Relaxed surfaces of MnMg9O10 (Cmmm)

Miller indices refer to the conventional cell with roughly a = 21.1 Å, b = 4.2 Å, c = 4.2 Å. A slab's termination, or an adsorbate's site, needn't be the most stable one. Unless it was free, the lattice is the bulk crystal's, which may come from another functional.

A (100) slab (18 Mg, 2 Mn and 20 O atoms), relaxed in r2SCAN+U with the first 8 atoms held:
40
Lattice="5.9908 0 0 0.0002 5.9908 0 0 0 22.7945" pbc="T T F"
Mg 0 0 11.375
Mg 2.995 0 11.391
O 1.498 1.498 11.389
O 4.493 1.498 11.385
Mg 0 2.995 11.391
Mg 2.995 2.995 11.375
O 1.498 4.493 11.385
O 4.493 4.493 11.389
Mg 0 0 7.22
Mg 2.995 0 7.222
O 1.498 1.498 7.177
O 4.493 1.498 7.177
Mg 0 2.995 7.222
Mg 2.995 2.995 7.22
O 1.498 4.493 7.177
O 4.493 4.493 7.177
O 0 0 9.293
O 2.995 0 9.297
Mg 1.498 1.498 9.289
Mg 4.493 1.498 9.288
O 0 2.995 9.297
O 2.995 2.995 9.293
Mg 1.498 4.493 9.288
Mg 4.493 4.493 9.289
O 0 0 13.453
O 2.995 0 13.494
Mg 1.498 1.498 13.488
Mg 4.493 1.498 13.487
O 0 2.995 13.494
O 2.995 2.995 13.453
Mg 1.498 4.493 13.487
Mg 4.493 4.493 13.488
Mg 2.995 0 15.553
O 1.498 1.498 15.614
O 4.493 1.498 15.614
Mg 0 2.995 15.553
O 1.498 4.493 15.614
O 4.493 4.493 15.614
Mn 0 0 15.685
Mn 2.995 2.995 15.685

A (001) slab (54 Mg, 6 Mn and 60 O atoms), relaxed in r2SCAN+U with the first 40 atoms held:
120
Lattice="8.4723 0 0 2.1181 10.5917 0 0 0 24.9101" pbc="T T F"
O 0 0 11.396
Mg 2.118 0 11.396
O 4.236 0 11.396
Mg 6.354 0 11.396
O 2.118 2.117 11.396
Mg 4.236 2.145 11.396
O 6.354 2.117 11.396
Mg 8.472 2.145 11.396
Mg 2.118 4.244 11.396
O 4.236 4.249 11.396
Mg 6.354 4.244 11.396
O 8.472 4.249 11.396
O 2.118 6.342 11.396
Mg 4.236 6.348 11.396
O 6.354 6.342 11.396
Mg 8.472 6.348 11.396
Mg 2.118 8.446 11.396
Mg 6.354 8.446 11.396
O 4.236 8.474 11.396
O 8.472 8.474 11.396
Mn 0 0 13.514
O 2.118 0 13.514
Mn 4.236 0 13.514
O 6.354 0 13.514
Mg 2.118 2.144 13.514
Mg 6.354 2.144 13.514
O 4.236 2.202 13.514
O 8.472 2.202 13.514
O 2.118 4.245 13.514
O 6.354 4.245 13.514
Mg 4.236 4.259 13.514
Mg 8.472 4.259 13.514
Mg 2.118 6.332 13.514
O 4.236 6.347 13.514
Mg 6.354 6.332 13.514
O 8.472 6.347 13.514
O 2.118 8.39 13.514
Mg 4.236 8.447 13.514
O 6.354 8.39 13.514
Mg 8.472 8.447 13.514
O 0 0 7.043
O 4.236 0 7.043
Mg 2.118 0 7.161
Mg 6.354 0 7.161
O 2.118 2.123 7.175
Mg 4.236 2.137 7.196
O 6.354 2.123 7.175
Mg 8.472 2.137 7.196
Mg 2.118 4.242 7.211
O 4.236 4.244 7.16
Mg 6.354 4.242 7.211
O 8.472 4.244 7.16
O 2.118 6.348 7.16
Mg 4.236 6.35 7.211
O 6.354 6.348 7.16
Mg 8.472 6.35 7.211
Mg 2.118 8.455 7.196
O 4.236 8.469 7.175
Mg 6.354 8.455 7.196
O 8.472 8.469 7.175
Mn 0 0 9.245
Mn 4.236 0 9.245
O 2.118 0 9.273
O 6.354 0 9.273
Mg 2.118 2.139 9.282
Mg 6.354 2.139 9.282
O 4.236 2.189 9.289
O 8.472 2.189 9.289
O 2.118 4.245 9.294
O 6.354 4.245 9.294
Mg 4.236 4.255 9.286
Mg 8.472 4.255 9.286
Mg 2.118 6.337 9.286
O 4.236 6.346 9.294
Mg 6.354 6.337 9.286
O 8.472 6.346 9.294
O 2.118 8.403 9.289
O 6.354 8.403 9.289
Mg 4.236 8.453 9.282
Mg 8.472 8.453 9.282
O 2.118 2.114 15.62
Mg 4.236 2.127 15.633
O 6.354 2.114 15.62
Mg 8.472 2.127 15.633
Mg 2.118 4.242 15.616
O 4.236 4.245 15.611
Mg 6.354 4.242 15.616
O 8.472 4.245 15.611
O 2.118 6.347 15.611
O 6.354 6.347 15.611
Mg 4.236 6.35 15.616
Mg 8.472 6.35 15.616
Mg 2.118 8.465 15.633
O 4.236 8.478 15.62
Mg 6.354 8.465 15.633
O 8.472 8.478 15.62
O 0 0 15.672
Mg 2.118 0 15.654
O 4.236 0 15.672
Mg 6.354 0 15.654
Mg 2.118 2.156 17.701
Mg 6.354 2.156 17.701
O 2.118 4.248 17.729
O 6.354 4.248 17.729
Mg 4.236 4.26 17.688
Mg 8.472 4.26 17.688
Mg 2.118 6.331 17.688
O 4.236 6.344 17.729
Mg 6.354 6.331 17.688
O 8.472 6.344 17.729
Mg 4.236 8.436 17.701
Mg 8.472 8.436 17.701
O 2.118 0 17.78
O 6.354 0 17.78
O 4.236 2.19 17.751
O 8.472 2.19 17.751
O 2.118 8.401 17.751
O 6.354 8.401 17.751
Mn 0 0 17.853
Mn 4.236 0 17.853

A (110) slab (54 Mg, 6 Mn and 60 O atoms), relaxed in r2SCAN+U with the first 48 atoms held:
120
Lattice="8.4721 0 0 4.236 10.8014 0 0 0 26.3611" pbc="T T F"
Mn 4.236 9.971 10.893
O 6.354 9.971 10.893
Mn 8.472 9.971 10.893
O 10.59 9.971 10.893
Mg 2.118 1.273 11.314
O 4.236 1.328 11.325
Mg 6.354 1.273 11.314
O 8.472 1.328 11.325
O 2.118 3.336 11.726
Mg 4.236 3.346 11.728
O 6.354 3.336 11.726
Mg 8.472 3.346 11.728
Mg 2.118 5.394 12.138
O 4.236 5.393 12.138
Mg 6.354 5.394 12.138
O 8.472 5.393 12.138
Mg 4.236 7.453 12.55
Mg 8.472 7.453 12.55
O 6.354 7.479 12.555
O 10.59 7.479 12.555
O 4.236 9.555 12.97
Mg 6.354 9.555 12.97
O 8.472 9.555 12.97
Mg 10.59 9.555 12.97
O 2.118 0.83 13.385
O 6.354 0.83 13.385
Mg 4.236 0.857 13.391
Mg 8.472 0.857 13.391
Mg 2.118 2.915 13.802
O 4.236 2.917 13.803
Mg 6.354 2.915 13.802
O 8.472 2.917 13.803
O 2.118 4.973 14.214
Mg 4.236 4.963 14.212
O 6.354 4.973 14.214
Mg 8.472 4.963 14.212
O 4.236 6.981 14.615
Mg 6.354 7.036 14.626
O 8.472 6.981 14.615
Mg 10.59 7.036 14.626
Mn 4.236 9.14 15.047
O 6.354 9.14 15.047
Mn 8.472 9.14 15.047
O 10.59 9.14 15.047
Mg 2.118 0.442 15.468
Mg 6.354 0.442 15.468
O 4.236 0.498 15.479
O 8.472 0.498 15.479
O 4.236 2.345 7.12
O 8.472 2.345 7.12
Mg 2.118 2.393 7.197
Mg 6.354 2.393 7.197
O 2.118 4.305 7.637
O 6.354 4.305 7.637
Mg 4.236 4.279 7.659
Mg 8.472 4.279 7.659
O 4.236 6.285 8.019
O 8.472 6.285 8.019
Mg 6.354 6.278 8.078
Mg 10.59 6.278 8.078
O 6.354 8.294 8.447
O 10.59 8.294 8.447
Mg 4.236 8.285 8.465
Mg 8.472 8.285 8.465
O 4.236 10.33 8.739
O 8.472 10.33 8.739
Mg 6.354 10.298 8.856
Mg 10.59 10.298 8.856
O 2.118 1.612 9.113
Mg 4.236 1.613 9.061
O 6.354 1.612 9.113
Mg 8.472 1.613 9.061
Mg 2.118 3.768 9.683
O 4.236 3.758 9.675
Mg 6.354 3.768 9.683
O 8.472 3.758 9.675
Mg 4.236 5.808 10.092
O 6.354 5.818 10.109
Mg 8.472 5.808 10.092
O 10.59 5.818 10.109
O 4.236 7.821 10.504
O 8.472 7.821 10.504
Mg 6.354 7.867 10.507
Mg 10.59 7.867 10.507
O 2.118 2.51 15.842
O 6.354 2.51 15.842
Mg 4.236 2.518 15.853
Mg 8.472 2.518 15.853
Mg 2.118 4.559 16.258
O 4.236 4.556 16.256
Mg 6.354 4.559 16.258
O 8.472 4.556 16.256
Mg 4.236 6.626 16.695
O 6.354 6.643 16.688
Mg 8.472 6.626 16.695
O 10.59 6.643 16.688
O 4.236 8.773 17.302
Mg 6.354 8.784 17.321
O 8.472 8.773 17.302
Mg 10.59 8.784 17.321
O 2.118 0.061 17.512
Mg 4.236 0.088 17.488
O 6.354 0.061 17.512
Mg 8.472 0.088 17.488
Mg 2.118 2.088 17.883
O 4.236 2.083 17.938
Mg 6.354 2.088 17.883
O 8.472 2.083 17.938
O 2.118 4.093 18.323
Mg 4.236 4.088 18.283
O 6.354 4.093 18.323
Mg 8.472 4.088 18.283
O 4.236 6.056 18.733
Mg 6.354 6.091 18.699
O 8.472 6.056 18.733
Mg 10.59 6.091 18.699
Mn 4.236 8.034 19.333
O 6.354 8.026 19.284
Mn 8.472 8.034 19.333
O 10.59 8.026 19.284
